Relaxed structures: amorphous SiO2/HfO2 with an oxide layer of 50% P and 50% Sn

Each slab has the added oxide between SiO2 below and HfO2 above. Learned potentials melted, quenched and relaxed it. DFT then relaxed only its middle, for up to 12 steps.

A slab (Hf24O114P4Si24Sn4), relaxed in r2SCAN:
170
Lattice="10.5 0 0 0 10.5 0 0 0 30" pbc="T T F"
O 7.008 1.477 5.387
O 7.602 4.289 5.42
O 7.91 9.407 5.473
O 3.692 1.853 5.588
O 8.846 6.849 5.646
O 3.615 4.779 5.688
O 2.352 7.379 5.763
O 5.194 10.15 5.791
O 0.074 8.82 5.996
Si 6.789 10.482 6.032
O 2.514 9.981 6.089
Si 7.038 2.917 6.157
Si 9.007 8.393 6.198
Si 3.836 0.393 6.341
Si 3.943 3.288 6.342
Si 7.943 5.652 6.293
Si 2.973 6.073 6.51
Si 1.629 8.667 6.484
O 6.534 6.389 6.605
O 5.534 3.272 6.698
O 8.116 2.613 7.323
O 1.665 5.462 7.261
O 4.109 6.675 7.516
O 2.869 3.189 7.572
O 8.678 5.124 7.657
O 6.96 10.434 7.652
O 8.649 8.45 7.797
O 3.984 0.674 7.947
O 0.127 3.354 7.875
Si 5.672 6.67 7.936
Si 1.584 4.051 8.04
O 1.655 8.47 8.11
Si 9.042 3.619 8.171
O 6.181 8.06 8.632
Si 7.398 9.168 8.573
O 5.913 5.393 8.904
Si 3.843 0.634 9.537
Si 2.214 8.494 9.627
O 1.345 4.379 9.667
O 9.108 3.592 9.776
O 2.856 9.949 9.936
O 3.334 7.392 10.005
O 7.724 9.678 10.039
O 5.323 0.654 10.294
O 3.451 2.076 10.257
O 5.884 3.329 10.518
Si 6.01 4.947 10.47
Si 0.017 3.996 10.562
O 0.957 8.254 10.611
Si 4.946 2.12 10.969
O 7.388 5.416 11.147
O 4.727 5.545 11.249
O 0.391 2.623 11.356
Si 3.995 6.97 11.441
O 10.054 5.241 11.517
Si 8.102 9.956 11.572
O 8.803 0.924 11.701
O 5.145 8.054 11.832
Si 0.354 8.912 11.94
O 9.237 8.864 11.919
O 0.764 10.491 11.921
Si 10.338 1.311 12.08
Si 8.564 5.422 12.277
O 4.954 2.05 12.592
O 2.899 7.023 12.578
O 6.908 9.763 12.646
Si 5.526 9.02 13.046
O 8.479 4.047 13.174
O 8.421 6.739 13.176
O 4.352 10.175 13.16
O 0.632 8.104 13.325
O 10.465 1.717 13.668
O 2.467 4.576 13.659
P 4.384 1.136 13.752
O 2.869 1.523 13.854
Sn 1.706 6.392 13.981
O 5.55 8.174 14.452
O 9.285 10.095 14.494
O 10.346 5.895 14.646
Hf 9.34 7.899 14.595
Sn 9.492 3.964 14.827
P 9.881 0.913 14.946
Sn 2.311 3.162 14.923
O 5.151 1.264 14.989
O 8.914 1.969 15.468
O 2.438 6.903 15.731
O 7.655 7.952 15.71
O 0.625 0.684 15.798
O 0.611 3.522 15.829
P 6.134 8.003 15.927
O 8.069 4.624 16.073
O 0.18 8.203 16.054
O 3.109 2.458 16.557
O 5.608 6.795 16.666
Si 1.65 7.977 16.659
O 5.733 9.289 16.679
O 2.627 9.296 16.759
Sn 2.333 0.691 16.886
O 6.722 2.855 17.372
P 7.641 4.055 17.403
O 1.464 7.414 18.208
O 8.946 3.932 18.337
O 6.943 5.104 18.279
O 3.86 0.745 18.423
O 1.323 1.033 18.522
O 9.146 7.231 18.522
O 9.144 1.17 18.577
Hf 5.086 9.491 18.59
O 1.137 4.27 18.659
O 3.962 7.761 18.659
Hf 5.227 2.383 18.845
O 4.296 4.301 18.752
Hf 0.171 6.047 18.933
Hf 5.3 6.245 18.939
Hf 0.052 2.506 19.018
O 6.293 0.514 19.166
O 6.432 8.122 19.164
Hf 8.034 0.896 20.092
O 6.728 2.782 20.127
Hf 2.702 4.279 20.14
Hf 8.117 7.702 20.099
Hf 2.557 0.697 20.217
Hf 2.612 7.864 20.177
Hf 7.856 4.409 20.273
O 1.535 9.503 20.323
O 1.52 6.108 20.419
O 4.045 2.45 20.546
O 1.516 2.533 20.496
O 6.713 6.022 20.502
O 9.371 5.88 20.617
O 4.031 6.054 20.606
O 8.792 9.549 20.576
O 4.089 9.589 20.559
O 9.291 2.642 20.665
O 2.883 0.797 22.29
O 8.133 0.78 22.29
O 2.884 4.291 22.284
O 8.133 4.281 22.284
O 2.883 7.799 22.287
O 8.133 7.783 22.288
O 0.163 0.79 22.486
O 5.413 0.788 22.483
O 0.162 4.288 22.485
O 5.412 4.288 22.48
O 0.16 7.793 22.487
O 5.412 7.791 22.481
Hf 4.297 2.539 22.769
Hf 9.548 2.537 22.771
Hf 4.301 6.04 22.765
Hf 9.55 6.037 22.77
Hf 4.296 9.54 22.772
Hf 9.546 9.54 22.774
Hf 1.633 0.793 23.877
Hf 6.882 0.783 23.874
Hf 1.638 4.29 23.872
Hf 6.885 4.283 23.869
Hf 1.635 7.793 23.874
Hf 6.883 7.783 23.872
O 2.931 2.546 24.245
O 8.177 2.532 24.242
O 2.934 6.043 24.238
O 8.182 6.027 24.243
O 2.928 9.544 24.247
O 8.177 9.528 24.248
O 0.487 2.542 24.302
O 5.736 2.536 24.297
O 0.493 6.042 24.297
O 5.74 6.037 24.294
O 0.486 9.545 24.303
O 5.735 9.536 24.3

A slab (Hf24O114P4Si24Sn4), relaxed in r2SCAN:
170
Lattice="10.5 0 0 0 10.5 0 0 0 30" pbc="T T F"
O 0.666 5.363 5.315
O 9.705 2.914 5.397
O 2.442 7.147 5.685
O 10.183 0.298 5.824
O 4.953 0.424 5.756
O 7.594 1.298 5.835
O 0.193 8.203 5.922
O 2.316 9.972 5.922
Si 10.303 4.247 6.131
Si 0.956 6.766 6.139
Si 9.18 1.547 6.174
O 4.221 5.457 6.164
O 5.508 2.968 6.291
Si 6.073 1.426 6.438
O 6.653 5.391 6.429
O 4.506 8.368 6.384
Si 0.749 9.684 6.388
Si 3.874 9.891 6.459
O 9.153 5.271 6.59
Si 3.725 6.947 6.621
Si 5.353 4.503 6.808
Si 7.882 5.614 7.434
O 0.578 3.699 7.452
O 0.909 6.389 7.738
O 9.308 1.839 7.772
O 6.154 0.969 8.004
O 0.769 9.697 8.021
O 3.804 10.355 8.023
O 7.91 7.113 8.085
O 3.369 6.848 8.217
O 5.13 4.514 8.429
Si 10.492 2.656 8.548
O 7.689 4.542 8.655
O 1.204 1.643 8.926
Si 2.011 6.292 8.924
Si 4.909 0.551 8.973
Si 0.728 0.121 9.332
Si 6.298 4.741 9.548
O 4.244 1.876 9.623
O 2.21 4.85 9.655
Si 8.094 6.958 9.741
O 9.668 0.091 9.813
O 9.824 3.383 9.826
O 6.645 6.251 10.123
O 1.712 7.295 10.164
O 5.488 10.146 10.175
O 9.345 6.006 10.259
O 8.228 8.403 10.449
O 1.598 10.111 10.608
O 5.865 3.701 10.691
Si 4.651 2.648 10.985
Si 9.666 4.53 10.976
Si 8.857 9.82 10.976
Si 2.197 4.528 11.267
O 4.068 7.826 11.35
O 7.658 0.247 11.527
O 3.285 3.354 11.547
Si 2.573 7.329 11.548
Si 6.029 0.115 11.646
O 0.638 4.379 11.71
O 5.305 1.543 11.994
O 8.519 4.329 12.091
O 9.986 9.561 12.126
Si 1.103 9.71 12.11
O 2.627 5.82 12.167
O 5.9 5.697 12.488
O 1.712 8.268 12.57
Sn 5.498 7.601 12.695
O 5.715 9.521 12.77
O 1.689 0.29 13.154
O 10.12 1.866 13.534
Sn 7.54 5.357 13.495
O 7.429 7.463 13.674
O 9.447 6.541 13.825
Si 1.103 1.456 14.106
O 4.373 7.2 14.343
O 2.196 2.577 14.452
O 8.681 9.548 14.613
O 7.159 1.335 14.729
Sn 9.079 0.917 14.933
O 8.15 4.143 15.005
Sn 0.467 6.353 14.972
Si 8.447 7.994 14.954
O 6.029 5.377 15.119
P 4.739 6.098 15.343
O 4.874 1.857 15.437
O 3.578 5.069 15.514
O 0.566 0.809 15.568
P 6.078 1.002 15.789
O 5.78 10.003 15.891
Hf 3.304 3.021 16.044
O 9.839 7.722 15.951
O 7.385 7.649 16.162
O 9.433 2.626 16.327
P 8.794 4.053 16.376
O 9.907 5.155 16.448
O 1.689 6.736 16.404
O 4.682 6.823 16.752
O 1.669 3.689 17.002
O 6.635 1.467 17.143
O 2.723 1.381 17.179
Hf 6.012 8.447 17.261
Hf 0.669 1.952 17.442
O 9.623 0.339 17.743
O 7.983 4.204 17.658
Hf 2.943 5.806 17.759
Hf 10.282 6.889 17.877
O 4.131 4.172 18.002
O 7.488 9.45 18.294
O 0.427 8.714 18.379
O 4.697 9.778 18.426
O 1.103 5.67 18.757
P 10.363 10.065 18.829
O 10.28 2.976 18.918
Hf 6.633 0.703 19.012
Hf 3.217 0.764 19.045
O 3.366 7.214 19.045
O 1.078 0.499 19.054
O 8.845 6.93 19.127
O 6.107 7.551 19.26
O 4.968 1.754 19.486
O 7.879 1.923 19.767
O 2.556 2.52 19.785
Hf 8.2 3.805 19.757
Hf 4.461 3.666 19.941
Hf 1.089 4.011 20.031
Hf 7.815 8.371 19.996
Hf 4.425 8.483 20.045
O 9.529 9.814 20.118
O 6.338 4.464 20.341
O 2.94 4.878 20.515
O 3.046 9.919 20.498
O 9.764 4.75 20.593
O 6.319 9.847 20.563
O 4.571 3.46 22.146
O 8.07 3.464 22.145
O 1.077 8.713 22.133
O 4.571 8.711 22.143
O 8.07 8.713 22.136
O 1.069 3.462 22.151
O 1.075 0.743 22.329
O 4.576 0.739 22.342
O 8.073 0.741 22.337
O 1.077 5.988 22.335
O 4.574 5.987 22.336
O 8.074 5.991 22.334
Hf 2.825 4.872 22.629
Hf 6.324 4.874 22.625
Hf 9.823 4.876 22.63
Hf 2.823 10.125 22.621
Hf 6.324 10.125 22.627
Hf 9.824 10.128 22.615
Hf 1.073 2.207 23.731
Hf 4.575 2.211 23.731
Hf 8.074 2.212 23.729
Hf 1.077 7.465 23.719
Hf 4.575 7.458 23.726
Hf 8.075 7.463 23.722
O 9.826 1.064 24.147
O 2.824 3.504 24.105
O 6.322 3.505 24.1
O 9.817 3.508 24.107
O 6.325 6.312 24.15
O 9.826 6.319 24.149
O 2.818 8.756 24.096
O 6.327 8.754 24.099
O 9.825 8.759 24.086
O 2.82 1.062 24.15
O 6.327 1.062 24.157
O 2.826 6.314 24.151

A slab (Hf24O114P4Si24Sn4), relaxed in r2SCAN:
170
Lattice="10.5 0 0 0 10.5 0 0 0 30" pbc="T T F"
O 9.567 7.525 5.224
O 6.724 8.22 5.202
O 1.742 6.793 5.68
O 4.538 7.1 5.723
Si 8.147 7.855 5.992
Si 5.357 8.448 6.141
Si 0.199 6.823 6.202
O 7.968 3.675 6.372
O 10.166 5.298 6.452
Si 3.17 6.574 6.452
O 4.016 9.436 6.483
O 6.979 1.038 6.665
O 5.403 3.307 6.652
O 3.407 5.007 6.704
O 7.877 6.436 6.837
O 8.493 9.266 6.774
Si 6.842 2.643 7
Si 8.683 5.002 7.058
O 6.141 8.973 7.498
Si 7.304 10.127 7.486
Si 4.506 4.257 7.619
O 0.11 7.643 7.604
O 3.148 7.397 7.856
Si 3.329 9.028 7.931
O 1.824 9.548 8.181
O 5.345 5.358 8.533
O 6.963 2.756 8.61
O 3.683 3.305 8.63
O 8.854 4.557 8.631
Si 0.592 8.653 8.768
O 7.638 0.006 9.012
O 4.172 9.455 9.247
O 9.391 1.949 9.258
O 10.077 9.801 9.251
Si 8.35 3.221 9.38
Si 9.035 0.415 9.722
Si 2.854 3.372 10.015
O 1.208 7.794 10.017
Si 4.774 5.406 10.12
O 3.683 6.575 10.144
O 1.459 4.227 10.292
O 2.571 1.93 10.668
O 3.989 4.16 10.832
Si 4.639 9.226 10.8
O 8.172 3.785 10.888
Si 2.469 7.323 10.935
O 5.972 8.257 10.902
O 5.944 5.38 11.213
O 8.919 0.419 11.306
O 5.007 0.12 11.528
O 3.302 8.582 11.55
O 8.13 6.61 11.669
Si 1.183 4.778 11.836
Si 8.499 5.033 11.896
O 1.868 6.232 11.979
Si 6.936 7.724 12.131
Si 2.119 1.945 12.236
O 10.095 4.864 12.193
O 0.584 1.533 12.327
Si 9.706 0.72 12.684
O 2.022 3.584 12.736
Si 5.825 5.32 12.856
Si 4.916 0.792 13.023
O 7.54 8.932 12.972
O 3.287 1.235 13.085
O 7.365 4.598 13.142
O 5.918 6.895 13.138
O 5.878 2.087 13.185
O 10.271 9.89 13.348
O 8.681 1.489 13.641
O 4.737 4.6 13.749
O 5.294 10.193 14.156
Sn 7.386 2.772 14.33
O 1.747 5.428 14.59
O 0.092 7.777 14.632
Sn 3.092 4.055 14.742
Si 10.233 9.341 14.875
Sn 6.987 9.407 14.852
O 9.098 3.831 14.967
O 7.252 7.403 15.267
O 3.338 2.315 15.509
O 0.721 2.52 15.467
O 8.788 9.72 15.531
O 0.846 10.13 15.778
Sn 0.812 6.528 15.933
P 10.102 3.391 16.013
O 5.042 6.835 16.107
O 6.795 2.572 16.158
Hf 2.067 1.056 16.4
P 6.64 6.668 16.44
O 6.95 5.215 16.585
O 0.199 4.663 16.741
O 3.667 4.808 16.66
O 2.644 7.151 16.737
O 6.259 10.197 16.724
O 3.675 10.28 16.763
P 3.871 6.28 16.999
O 9.453 2.688 17.242
O 10.354 7.517 17.309
P 4.988 0.048 17.514
O 6.882 7.469 17.687
Hf 7.097 3.352 17.972
O 4.92 1.466 18.101
O 1.857 2.04 18.116
O 4.256 6.524 18.459
O 5.04 9.449 18.687
O 1.682 9.871 18.72
O 8.743 9.96 18.729
O 8.641 4.587 18.823
Hf 10.414 8.715 18.81
Hf 10.484 3.584 18.91
O 5.37 4.063 18.868
Hf 3.516 3.061 19.003
O 1.832 4.444 18.957
O 7.68 2.041 19.316
Hf 7.179 8.704 19.266
Hf 3.207 8.504 19.395
O 1.389 7.45 19.557
O 8.974 7.614 19.75
O 10.445 1.984 20.108
O 6.63 7.052 20.3
Hf 1.65 0.661 20.364
Hf 8.683 0.717 20.365
Hf 5.201 5.637 20.361
Hf 8.455 5.811 20.429
O 3.149 1.938 20.46
Hf 1.899 5.793 20.482
O 10.42 4.887 20.704
O 3.59 7.041 20.727
O 3.515 4.486 20.792
O 7.143 9.903 20.835
O 10.432 9.92 20.804
O 6.9 4.615 20.935
O 3.126 9.733 20.86
O 1.667 0.532 22.524
O 5.179 0.533 22.521
O 8.672 0.538 22.521
O 1.675 5.781 22.516
O 5.17 5.783 22.519
O 8.671 5.786 22.516
O 1.673 3.252 22.712
O 5.172 3.254 22.709
O 8.672 3.259 22.716
O 1.67 8.504 22.714
O 5.171 8.505 22.718
O 8.671 8.509 22.712
Hf 3.422 4.37 23
Hf 6.921 4.372 22.999
Hf 10.423 4.37 22.999
Hf 3.421 9.618 23.004
Hf 6.921 9.624 23.006
Hf 10.421 9.624 23.005
Hf 1.671 1.785 24.107
Hf 5.173 1.786 24.103
Hf 8.671 1.786 24.108
Hf 1.67 7.031 24.102
Hf 5.17 7.033 24.105
Hf 8.67 7.036 24.101
O 3.424 0.489 24.474
O 6.926 0.491 24.482
O 10.419 0.49 24.482
O 3.422 2.931 24.529
O 6.919 2.934 24.528
O 10.423 2.933 24.531
O 3.422 5.737 24.474
O 6.92 5.74 24.473
O 10.424 5.74 24.471
O 3.418 8.18 24.533
O 6.921 8.182 24.531
O 10.419 8.181 24.529

A slab (Hf24O114P4Si24Sn4), relaxed in r2SCAN:
170
Lattice="10.5 0 0 0 10.5 0 0 0 30" pbc="T T F"
O 8.241 4.316 5.283
O 5.349 4.508 5.416
O 0.232 5.026 5.402
O 10.277 2.437 5.805
O 2.716 5.594 5.816
O 0.695 7.567 5.873
Si 9.689 3.949 5.989
Si 6.854 4.629 6.098
O 0.072 10.287 6.051
O 8.18 1.117 6.245
Si 1.188 6.043 6.22
O 2.595 9.152 6.232
Si 3.985 4.705 6.341
O 5.634 1.477 6.465
Si 0.996 9.025 6.54
Si 9.772 1.103 6.603
O 3.477 3.138 6.58
O 6.851 6.189 6.608
O 5.046 8.304 7.044
Si 7.044 1.832 7.16
O 6.988 3.467 7.249
Si 4.295 1.884 7.277
Si 3.743 9.258 7.381
Si 5.669 6.847 7.547
O 3.729 0.395 7.594
O 9.613 4.097 7.616
O 4.532 5.652 7.592
O 0.929 5.877 7.831
O 0.747 9.041 8.15
O 9.845 1.242 8.254
O 7.288 1.22 8.656
O 4.702 2.615 8.662
Si 10.188 5.199 8.654
O 3.22 8.6 8.774
O 8.946 6.193 8.939
O 6.398 7.083 8.972
O 6.658 4.636 9.408
Si 1.722 8.479 9.408
Si 8.716 1.271 9.453
Si 7.462 6.031 9.632
Si 5.24 3.829 9.701
O 10.444 4.301 9.982
O 4.15 5.03 9.985
O 1.834 6.893 9.965
O 9.317 0.087 10.399
O 8.412 2.506 10.479
O 1.293 9.54 10.581
Si 2.81 5.69 10.657
O 0.849 1.77 10.803
O 5.711 3.018 11.014
Si 0.282 0.222 11.125
Si 0.756 3.401 11.074
O 2.115 4.277 11.067
O 7.804 6.279 11.197
Si 7.204 2.706 11.596
O 3.244 6.508 11.969
O 7.064 1.34 12.4
O 7.705 3.967 12.509
O 0.213 3.498 12.6
Si 7.907 5.555 12.641
O 0.039 10.476 12.708
O 5.955 8.583 13.209
O 4.575 1.525 13.431
O 6.539 6.117 13.389
Si 2.783 7.007 13.42
O 9.256 5.939 13.459
O 2.428 8.551 13.626
Hf 6.391 0.06 13.747
O 1.488 6.138 13.893
P 5.752 7.295 14.02
O 2.377 2.968 14.09
Si 0.686 3.096 14.095
O 4.283 6.849 14.142
Si 9.915 0.242 14.197
O 8.327 10.463 14.28
O 2.487 0.594 14.407
P 3.436 1.779 14.387
O 10.424 1.76 14.569
Si 10.49 5.925 14.573
O 0.182 4.324 15.083
O 0.119 9.701 15.316
O 6.286 7.456 15.431
Sn 2.137 9.39 15.377
O 5.437 10.189 15.4
O 10.185 6.997 15.717
O 4.063 2.149 15.759
O 5.088 4.853 15.926
O 2.73 7.695 16.351
O 8.05 4.663 16.454
Sn 6.587 5.899 16.702
O 8.871 1.89 16.929
Sn 3.748 3.866 16.866
O 2.892 10.324 16.958
Hf 9.655 8.493 17.114
O 8.205 9.989 17.079
Sn 4.968 0.119 17.217
O 2.07 2.955 17.39
O 7.955 7.303 17.4
O 6.543 1.338 17.477
Hf 9.34 3.762 17.581
O 2.438 5.575 17.552
P 8.003 0.883 17.676
P 2.386 7.125 17.756
O 0.978 7.652 18.133
O 0.381 10.097 18.105
Hf 1.889 0.977 18.476
O 0.01 5.142 18.548
O 5.842 6.252 18.503
O 4.036 1.19 18.582
O 5.555 9.254 18.631
O 0.23 2.36 18.772
O 4.223 3.899 18.788
O 3.384 7.503 18.859
O 8.29 0.908 19.196
Hf 1.691 4.063 19.202
Hf 7.113 7.811 19.173
O 9.08 8.567 19.16
O 8.484 3.699 19.348
O 2.367 9.862 19.864
Hf 0.347 9.15 19.973
O 2.426 2.309 20.097
Hf 4.567 5.617 20.132
Hf 4.235 9.242 20.246
Hf 9.488 2.152 20.329
Hf 4.389 2.279 20.295
O 2.665 5.329 20.31
O 7.855 6.428 20.303
Hf 9.625 5.707 20.354
O 5.359 7.547 20.736
O 5.194 0.437 20.83
O 0.088 0.465 20.812
O 0.301 7.29 20.828
O 0.18 3.916 20.853
O 5.45 3.937 20.881
O 4.22 2.177 22.476
O 9.47 2.171 22.477
O 4.219 5.672 22.476
O 9.469 5.675 22.476
O 4.218 9.171 22.475
O 9.468 9.173 22.477
O 1.5 2.172 22.672
O 6.748 2.172 22.674
O 1.498 5.668 22.673
O 6.748 5.674 22.671
O 1.496 9.171 22.672
O 6.749 9.173 22.673
Hf 0.384 0.422 22.959
Hf 5.636 0.422 22.957
Hf 0.384 3.92 22.959
Hf 5.634 3.923 22.959
Hf 0.383 7.419 22.958
Hf 5.634 7.423 22.958
Hf 2.972 2.171 24.062
Hf 8.222 2.172 24.063
Hf 2.971 5.669 24.062
Hf 8.22 5.672 24.061
Hf 2.97 9.17 24.059
Hf 8.222 9.172 24.063
O 4.268 0.423 24.427
O 9.519 0.425 24.434
O 4.268 3.925 24.434
O 9.516 3.923 24.431
O 4.269 7.422 24.433
O 9.519 7.422 24.434
O 1.827 0.422 24.485
O 7.076 0.422 24.488
O 1.825 3.92 24.489
O 7.075 3.924 24.486
O 1.827 7.42 24.483
O 7.077 7.425 24.485

A slab (Hf24O114P4Si24Sn4), relaxed in r2SCAN:
170
Lattice="10.5 0 0 0 10.5 0 0 0 30" pbc="T T F"
O 6.974 1.133 5.215
O 1.548 0.157 5.44
O 4.211 0.313 5.396
O 9.504 0.503 5.406
O 8.792 3.213 5.405
Si 8.408 1.641 5.804
O 10.424 8.464 5.933
Si 5.689 0.572 6.066
Si 2.854 0.858 6.112
O 9.564 5.928 6.053
Si 0.152 10.073 6.099
O 3.076 2.492 6.187
O 7.142 5.053 6.332
Si 8.686 4.574 6.351
O 6.045 9.573 6.56
Si 9.586 7.378 6.831
O 4.683 4.481 6.949
O 8.088 7.968 6.93
O 5.433 1.809 7.103
Si 4.251 2.934 7.248
O 8.391 1.663 7.439
Si 5.97 5.375 7.396
O 5.741 6.997 7.475
Si 6.633 8.383 7.473
O 2.651 0.529 7.722
O 0.215 10.229 7.735
O 0.504 2.255 7.777
O 9.149 4.119 7.844
Si 9.465 2.589 8.241
Si 1.196 0.878 8.356
O 10.138 7.206 8.364
O 3.826 2.789 8.788
O 6.43 4.784 8.832
O 6.766 9.087 8.915
O 6.547 1.315 9.441
O 9.327 2.318 9.814
O 0.82 0.664 9.925
Si 9.925 6.622 9.915
Si 6.96 10.334 9.928
O 8.467 5.913 9.975
Sn 5.354 2.684 10.102
Si 7.066 5.21 10.297
O 8.558 10.366 10.314
O 0.39 5.394 10.44
Si 9.796 0.919 10.52
O 6.752 3.798 11.027
O 5.776 10.063 11.006
O 6.31 6.375 11.125
O 10.086 7.758 11.114
O 4.074 2.649 11.553
O 3.971 5.352 11.667
Si 0.474 4.808 11.977
O 10.027 1.116 12.083
O 1.836 3.972 12.14
Si 5.118 6.363 12.207
Si 3.428 3.926 12.28
O 4.623 7.904 12.255
O 9.837 3.749 12.437
Si 5.382 9.379 12.394
Si 10.377 7.645 12.755
O 0.343 6.095 12.97
Si 9.623 2.286 13.116
O 6.836 9.235 13.064
O 4.14 10.187 13.063
O 7.99 2.16 13.3
O 1.147 8.582 13.263
O 9.026 7.965 13.625
O 5.537 5.885 13.701
O 3.858 3.873 13.839
Sn 2.873 9.074 14.033
Si 7.848 8.941 14.291
O 10.345 1.946 14.492
P 7.05 2.217 14.539
O 6.499 3.682 14.507
O 6.041 1.167 14.572
Si 5.125 4.563 14.562
O 8.665 10.148 14.959
O 4.07 7.943 15.103
O 6.776 8.424 15.422
O 2.482 10.367 15.512
O 8.025 2.284 15.787
Hf 9.788 0.831 16.067
O 4.757 4.786 16.101
Si 5.287 8.42 16.093
O 3.774 1.833 16.372
P 3.45 0.361 16.622
O 4.75 9.967 16.594
O 0.869 2.013 16.875
O 0.161 9.507 16.88
O 9.765 7.137 17.175
Sn 4.006 3.559 17.442
O 1.979 4.208 17.376
O 5.466 7.465 17.355
O 9.923 4.002 17.568
Hf 7.879 3.191 17.706
P 0.781 3.282 17.674
P 0.232 8.247 17.696
O 5.906 2.732 17.839
O 8.982 1.366 17.875
O 1.635 7.628 17.897
O 2.784 0.227 17.985
O 7.528 5.185 18.257
O 4.009 5.203 18.719
Sn 9.073 6.319 18.893
Hf 5.759 6.426 19.026
O 0.965 2.866 19.198
O 10.197 8.4 19.172
O 3.874 2.65 19.334
Hf 2.427 6.453 19.444
O 7.543 7.452 19.511
O 7.702 2.66 19.607
O 4.077 7.583 19.557
O 0.52 0.365 19.699
Hf 5.872 1.607 19.659
O 0.149 5.555 19.831
O 7.254 0.097 19.912
Hf 2.42 1.111 19.852
O 4.446 0.16 20.043
Hf 9.132 1.199 19.96
O 5.584 5.342 20.746
O 2.437 5.053 20.914
Hf 0.692 3.892 21.024
Hf 4.219 4.02 20.986
Hf 7.704 8.887 21.011
Hf 3.962 8.985 20.995
Hf 0.455 9.226 21.012
O 2.112 7.731 21.123
O 9.681 2.588 21.338
O 2.298 10.206 21.279
O 2.24 2.522 21.426
O 5.551 2.463 21.39
O 5.82 8.232 21.45
O 9.244 10.268 21.382
O 9.367 7.767 21.485
O 0.563 3.75 23.1
O 7.566 3.748 23.1
O 4.055 3.75 23.097
O 0.561 8.999 23.093
O 4.059 8.998 23.092
O 7.567 8.998 23.094
O 0.559 1.222 23.295
O 4.057 1.221 23.292
O 7.563 1.22 23.29
O 0.558 6.469 23.293
O 4.061 6.47 23.293
O 7.559 6.468 23.289
Hf 2.309 2.337 23.584
Hf 5.81 2.335 23.576
Hf 9.311 2.339 23.582
Hf 2.309 7.584 23.575
Hf 5.811 7.585 23.577
Hf 9.31 7.586 23.575
Hf 0.559 4.999 24.686
Hf 4.058 4.998 24.684
Hf 7.559 5.001 24.683
Hf 0.559 10.246 24.68
Hf 4.059 10.246 24.679
Hf 7.562 10.249 24.679
O 5.806 3.704 25.048
O 2.312 8.949 25.049
O 5.811 8.953 25.048
O 2.308 0.892 25.11
O 5.81 0.894 25.102
O 9.309 0.896 25.109
O 2.311 3.703 25.06
O 9.315 3.704 25.059
O 2.308 6.146 25.107
O 5.811 6.146 25.11
O 9.306 6.147 25.107
O 9.313 8.953 25.05
